Relaxed surfaces of NaSbO3 (R-3)

Miller indices refer to the conventional cell with roughly a = 5.3 Å, c = 15.9 Å. A slab's termination, or an adsorbate's site, needn't be the most stable one. Unless it was free, the lattice is the bulk crystal's, which may come from another functional.

A (0001) slab with H added as an adsorbate (1 H, 4 Na, 12 O and 4 Sb atoms), relaxed in r2SCAN with the first 6 atoms held:
21
Lattice="5.3132 0 0 -2.6566 4.6013 0 0 0 24.5633" pbc="T T F"
Na 2.654 4.597 6.393
O 2.044 0.016 7.247
O 4.27 1.76 7.246
O 1.648 2.815 7.246
Sb -0.001 3.064 8.314
Sb 2.655 1.531 8.411
O 0.987 1.768 9.488
O -1.616 2.852 9.491
O 0.624 4.57 9.491
Na 2.656 4.597 10.595
Na -0.017 3.045 11.458
O 4.4 1.278 12.627
O 1.994 3.048 12.569
O 1.577 0.132 12.673
Sb 2.705 1.479 13.631
Sb 2.601 4.483 13.785
O 3.606 0.137 14.855
O 3.258 2.99 14.893
O 0.954 1.223 15.082
H 1.265 0.734 15.869
Na -0.057 3.04 15.886

A (0001) slab (4 Na, 12 O and 4 Sb atoms), relaxed in r2SCAN with the first 6 atoms held:
20
Lattice="5.3132 0 0 -2.6566 4.6013 0 0 0 24.5633" pbc="T T F"
Na 2.654 4.597 6.393
O 2.044 0.016 7.247
O 4.27 1.76 7.246
O 1.648 2.815 7.246
Sb -0.001 3.064 8.314
Sb 2.655 1.531 8.411
O 0.987 1.769 9.486
O -1.618 2.854 9.487
O 0.627 4.569 9.485
Na 2.654 4.596 10.596
Na -0.004 3.056 11.476
O 1.613 0.198 12.583
O 4.321 1.282 12.583
O 2.025 3.083 12.584
Sb 2.653 1.521 13.659
Sb 2.653 4.588 13.756
O 3.659 0.235 14.822
O 1.037 1.291 14.824
O 3.265 3.036 14.822
Na -0.003 3.055 15.668
